Relaxed structures from a DFT study of Al(CH3)2Cl adsorbed on Al-terminated RuAl(100)

They can include metastable forms and reference structures, such as a clean host or a free molecule. Learned potentials proposed many of the starting structures, and made any amorphous part.

A slab (Al49C2ClH6Ru36), relaxed in rev-vdW-DF2 with the first 48 atoms held:
94
Lattice="10.7907 0 0 -4.1503 9.9606 0 0 0 27.5" pbc="T T F"
Al 0 0 6
Al 4.15 0.83 6
Al 8.3 1.66 6
Al 1.66 2.49 6
Al 5.81 3.32 6
Al -0.83 4.15 6
Al 3.32 4.98 6
Al 7.471 5.81 6
Al 0.83 6.64 6
Al 4.98 7.471 6
Al -1.66 8.3 6
Al 2.49 9.131 6
Ru 2.075 0.415 7.496
Ru 6.225 1.245 7.496
Ru -0.415 2.075 7.496
Ru 3.735 2.905 7.496
Ru 7.886 3.735 7.496
Ru 1.245 4.565 7.496
Ru 5.395 5.395 7.496
Ru -1.245 6.225 7.496
Ru 2.905 7.056 7.496
Ru 7.055 7.886 7.496
Ru 0.415 8.716 7.496
Ru 4.565 9.546 7.496
Al 0 0 8.993
Al 4.15 0.83 8.993
Al 8.3 1.66 8.993
Al 1.66 2.49 8.993
Al 5.81 3.32 8.993
Al -0.83 4.15 8.993
Al 3.32 4.98 8.993
Al 7.471 5.81 8.993
Al 0.83 6.64 8.993
Al 4.98 7.471 8.993
Al -1.66 8.3 8.993
Al 2.49 9.131 8.993
Ru 2.075 0.415 10.489
Ru 6.225 1.245 10.489
Ru -0.415 2.075 10.489
Ru 3.735 2.905 10.489
Ru 7.886 3.735 10.489
Ru 1.245 4.565 10.489
Ru 5.395 5.395 10.489
Ru -1.245 6.225 10.489
Ru 2.905 7.056 10.489
Ru 7.055 7.886 10.489
Ru 0.415 8.716 10.489
Ru 4.565 9.546 10.489
Al 0.011 0.007 11.96
Al 4.161 0.802 12.017
Al 8.286 1.654 11.965
Al 1.666 2.477 11.958
Al 5.809 3.305 11.965
Al -0.829 4.15 11.952
Al 3.321 4.986 11.958
Al 7.472 5.809 11.951
Al 0.825 6.676 11.987
Al 4.967 7.472 11.951
Al -1.627 8.313 11.989
Al 2.459 9.134 12.01
Ru 2.097 0.413 13.536
Ru -0.418 2.078 13.511
Ru 3.733 2.918 13.519
Ru 7.892 3.74 13.491
Ru 1.245 4.554 13.489
Ru 5.398 5.397 13.507
Ru -1.241 6.228 13.506
Ru 2.897 7.071 13.513
Ru 7.037 7.878 13.483
Ru 4.579 9.549 13.512
Ru 6.211 1.226 13.56
Ru 0.427 8.741 13.977
Al 0.009 0.005 14.773
Al 8.292 1.671 14.771
Al 1.647 2.489 14.766
Al 5.831 3.324 14.765
Al -0.838 4.153 14.778
Al 3.323 4.996 14.772
Al 7.475 5.802 14.774
Al 0.856 6.524 14.809
Al 4.976 7.46 14.767
Al -1.796 8.258 14.801
Al 2.656 9.147 14.949
Al 4.119 1.004 14.987
Al 0.355 8.948 16.563
H 4.064 2.009 17.01
C 3.967 0.933 17.242
Cl 2.573 8.997 17.339
H 2.938 0.79 17.608
H -0.264 6.764 17.844
H -1.691 7.807 17.758
C -0.593 7.816 17.887
H 4.661 0.805 18.091
H -0.391 8.189 18.905

A slab (Al49C2ClH6Ru36), relaxed in rev-vdW-DF2 with the first 48 atoms held:
94
Lattice="10.7907 0 0 -4.1503 9.9606 0 0 0 27.5" pbc="T T F"
Al 0 0 6
Al 4.15 0.83 6
Al 8.3 1.66 6
Al 1.66 2.49 6
Al 5.81 3.32 6
Al -0.83 4.15 6
Al 3.32 4.98 6
Al 7.471 5.81 6
Al 0.83 6.64 6
Al 4.98 7.471 6
Al -1.66 8.3 6
Al 2.49 9.131 6
Ru 2.075 0.415 7.496
Ru 6.225 1.245 7.496
Ru -0.415 2.075 7.496
Ru 3.735 2.905 7.496
Ru 7.886 3.735 7.496
Ru 1.245 4.565 7.496
Ru 5.395 5.395 7.496
Ru -1.245 6.225 7.496
Ru 2.905 7.056 7.496
Ru 7.055 7.886 7.496
Ru 0.415 8.716 7.496
Ru 4.565 9.546 7.496
Al 0 0 8.993
Al 4.15 0.83 8.993
Al 8.3 1.66 8.993
Al 1.66 2.49 8.993
Al 5.81 3.32 8.993
Al -0.83 4.15 8.993
Al 3.32 4.98 8.993
Al 7.471 5.81 8.993
Al 0.83 6.64 8.993
Al 4.98 7.471 8.993
Al -1.66 8.3 8.993
Al 2.49 9.131 8.993
Ru 2.075 0.415 10.489
Ru 6.225 1.245 10.489
Ru -0.415 2.075 10.489
Ru 3.735 2.905 10.489
Ru 7.886 3.735 10.489
Ru 1.245 4.565 10.489
Ru 5.395 5.395 10.489
Ru -1.245 6.225 10.489
Ru 2.905 7.056 10.489
Ru 7.055 7.886 10.489
Ru 0.415 8.716 10.489
Ru 4.565 9.546 10.489
Al 0.012 0.002 11.971
Al 4.144 0.835 11.982
Al 8.296 1.66 11.968
Al 1.661 2.489 11.974
Al 5.806 3.322 11.971
Al -0.83 4.15 11.969
Al 3.323 4.968 11.971
Al 7.472 5.809 11.97
Al 0.828 6.645 11.968
Al 4.984 7.468 11.965
Al -1.664 8.303 11.971
Al 2.489 9.132 11.985
Ru 6.208 1.239 13.517
Ru -0.422 2.072 13.529
Ru 7.885 3.731 13.534
Ru 1.245 4.573 13.53
Ru 5.395 5.397 13.534
Ru -1.242 6.228 13.534
Ru 2.907 7.055 13.507
Ru 7.054 7.885 13.534
Ru 0.414 8.733 13.516
Ru 4.566 9.544 13.508
Ru 2.09 0.417 13.551
Ru 3.739 2.891 13.551
Al 0.002 0.001 14.793
Al 8.279 1.639 14.787
Al 1.654 2.494 14.789
Al 5.811 3.311 14.793
Al -0.828 4.149 14.791
Al 3.32 4.978 14.793
Al 7.472 5.809 14.795
Al 0.841 6.669 14.786
Al 4.965 7.481 14.793
Al -1.652 8.303 14.792
Al 4.16 0.824 14.947
Al 2.494 9.127 14.925
Cl 4.144 0.832 17.318
Al 1.949 9.462 17.532
H 0.474 7.329 17.832
H 7.54 1.651 17.87
C 7.399 0.704 18.421
C 1.301 7.799 18.392
H 8.387 0.224 18.512
H 2.109 7.053 18.477
H 7.062 0.969 19.437
H 0.927 8.001 19.41
